Relaxed structures from a DFT study of the 180° domain wall on (10-10) in wurtzite Al0.574Mg0.213Ti0.213N

They can include metastable forms and reference structures, such as a clean host or a free molecule. Learned potentials proposed many of the starting structures, and made any amorphous part.

The alloy with the wall at one place (62 Al, 23 Mg, 108 N and 23 Ti atoms), relaxed in r2SCAN+rVV10:
216
Lattice="9.9673 0 0 0 9.6431 0 -0.0504 1.5866 25.1014" pbc="T T T"
Al 4.659 2.296 0.948
N 2.701 2.463 0.867
N 7.714 2.47 0.94
N 2.651 8.594 0.876
N 7.654 8.582 0.888
Al 9.593 2.375 0.983
Al 4.658 5.547 1.01
N 7.708 5.499 0.966
N 2.765 5.558 1.05
Al 9.665 5.557 0.974
Mg 9.8 8.719 0.986
Al 4.568 8.769 0.996
N 5.074 0.703 1.748
Mg 2.22 0.712 1.848
Mg 7.13 0.713 1.845
Ti 2.195 3.946 1.837
N 0.236 3.978 1.84
N 0.112 0.851 1.883
Al 7.092 3.915 1.855
N 5.203 3.951 1.854
Al 2.135 7.125 1.866
N 5.199 7.145 1.908
Ti 7.16 7.147 1.867
N 0.262 6.994 1.983
Mg 4.595 0.709 3.714
Ti 9.773 0.725 3.713
Al 4.735 3.937 3.704
N 2.805 4.005 3.707
Al 9.59 3.964 3.666
N 7.706 4.054 3.658
N 2.746 7.124 3.733
Al 4.669 7.121 3.744
Al 9.633 7.094 3.746
N 2.534 0.584 3.81
N 7.731 7.106 3.762
N 7.781 0.619 3.875
N 0.042 2.396 4.508
N 5.354 2.441 4.557
Ti 2.206 5.515 4.643
Al 2.111 8.718 4.636
Mg 2.134 2.288 4.699
Ti 7.239 2.337 4.666
N 0.255 5.497 4.675
N 5.205 5.54 4.658
Al 7.12 5.538 4.665
N 0.229 8.596 4.713
N 5.294 8.605 4.657
Al 7.179 8.691 4.694
Mg 4.646 2.343 6.501
Mg 9.716 2.332 6.545
N 7.636 2.455 6.49
N 2.769 5.48 6.526
Al 4.709 5.483 6.508
N 7.707 5.515 6.49
Al 9.597 5.465 6.505
N 7.729 8.555 6.479
N 2.68 8.698 6.502
Ti 4.697 8.702 6.47
Al 9.582 8.69 6.491
N 2.545 2.294 6.662
N 5.18 0.543 7.303
Al 2.072 0.697 7.426
Mg 7.21 0.687 7.383
Al 7.101 3.939 7.446
N 0.255 7.077 7.416
Ti 2.199 7.108 7.431
Al 7.132 7.074 7.374
N 0.179 0.507 7.483
Al 2.112 3.86 7.482
N 0.257 4.088 7.527
N 5.247 4.06 7.493
N 5.212 7.055 7.482
Mg 4.657 0.717 9.216
N 2.763 3.866 9.244
Al 4.664 3.926 9.247
N 2.736 7.236 9.243
N 2.572 0.621 9.271
Al 9.653 0.702 9.259
N 7.71 3.926 9.288
Al 9.597 3.929 9.257
Al 4.662 7.062 9.288
N 7.722 7.066 9.253
Ti 9.674 7.072 9.306
N 7.743 0.709 9.438
N 0.255 2.32 10.045
Ti 2.172 2.289 10.138
N 5.238 2.408 10.075
Al 7.068 2.361 10.215
N 5.2 5.533 10.235
Al 7.101 5.451 10.205
N 5.314 8.602 10.227
Al 2.115 8.739 10.188
Ti 7.226 8.748 10.213
N 0.095 5.527 10.272
Mg 2.2 5.504 10.274
N 0.169 8.708 10.281
N 2.595 2.196 12.016
Mg 4.728 2.339 11.994
N 7.544 2.326 12.043
N 7.675 5.512 12.036
N 2.689 8.7 12.015
Mg 9.627 2.353 12.06
Al 4.621 5.505 12.069
Al 9.613 5.503 12.136
Ti 4.674 8.703 12.052
Al 9.654 8.713 12.135
N 7.732 8.775 12.114
N 2.801 5.651 12.158
N 5.234 10.197 12.927
Al 7.149 3.889 13.002
Mg 2.129 3.961 13.04
N 5.252 4.026 13.018
N 0.176 7.133 13.014
Al 2.096 7.093 12.98
N 5.267 7.118 13.023
Ti 7.2 7.094 13.02
Ti 2.149 10.338 13.003
Al 7.131 10.432 12.991
N 0.102 4.032 13.081
N 0.256 10.223 13.059
N 7.664 3.921 14.841
N 7.741 7.012 14.802
Al 4.591 7.124 14.845
N 2.701 7.26 14.752
N 7.728 10.465 14.77
N 2.823 3.771 14.948
Ti 4.68 3.909 14.859
Al 9.573 4.008 14.851
Al 9.654 7.074 14.897
N 2.595 10.407 14.908
Mg 4.687 10.383 14.889
Al 9.597 10.351 14.853
N 5.156 5.57 15.627
N 0.164 2.337 15.728
Al 7.183 2.343 15.733
Mg 7.144 8.754 15.702
Al 2.111 2.348 15.806
N 0.17 5.536 15.787
Mg 2.275 5.507 15.808
Al 7.103 5.474 15.77
N 4.988 8.631 15.813
N 0.209 8.741 15.789
Ti 2.244 8.757 15.793
N 5.302 2.379 15.864
N 7.229 5.424 17.573
Al 0.337 5.532 17.65
Ti 0.159 2.335 17.675
N 2.123 2.303 17.726
N 7.337 2.303 17.691
Al 5.324 2.367 17.717
Mg 5.161 5.493 17.707
Al 0.305 8.699 17.715
Ti 5.17 8.733 17.683
N 7.119 8.84 17.735
N 2.241 8.765 17.761
N 2.24 5.504 17.86
N 9.658 3.941 18.458
Al 7.743 4.005 18.573
Mg 7.724 7.057 18.589
N 9.814 7.125 18.559
N 4.608 7.252 18.584
Ti 7.719 10.32 18.64
Al 2.746 10.394 18.622
N 4.657 10.442 18.582
N 4.676 3.762 18.67
Al 2.811 3.914 18.68
Al 2.747 7.095 18.676
N 9.696 10.267 18.656
Al 5.279 3.961 20.445
N 7.196 4.04 20.374
N 2.268 10.357 20.445
Mg 0.278 3.911 20.456
N 2.297 3.862 20.468
Ti 0.186 7.122 20.467
N 2.164 7.147 20.509
Mg 5.323 7.097 20.484
Al 0.357 10.346 20.517
N 7.095 10.255 20.467
Ti 5.175 10.37 20.496
N 7.375 7.157 20.586
N 4.637 5.435 21.312
N 9.761 2.193 21.427
Al 2.783 2.342 21.396
Mg 7.702 2.375 21.436
Al 2.801 5.445 21.37
Al 7.764 5.538 21.359
Al 2.723 8.746 21.389
Al 7.792 8.724 21.376
N 4.621 8.827 21.446
N 9.705 8.792 21.397
N 4.75 2.313 21.468
N 9.675 5.597 21.46
Ti 0.262 2.309 23.234
N 2.221 2.289 23.242
N 2.174 5.42 23.157
Mg 5.223 5.488 23.214
N 7.322 5.503 23.234
Al 0.314 8.755 23.23
N 2.172 8.831 23.151
N 7.219 8.821 23.196
Al 0.311 5.518 23.251
Ti 5.25 8.793 23.29
Al 5.304 2.339 23.356
N 7.174 2.326 23.419
N 9.683 10.322 24.037
Al 2.804 3.934 24.083
Mg 2.73 7.125 24.096
Ti 7.656 7.109 24.119
N 9.681 7.162 24.147
Al 2.724 10.311 24.129
N 4.675 3.834 24.191
Al 7.729 3.925 24.194
N 9.688 3.954 24.159
N 4.679 10.365 24.17
Al 7.788 10.387 24.152
N 4.95 7.257 24.274
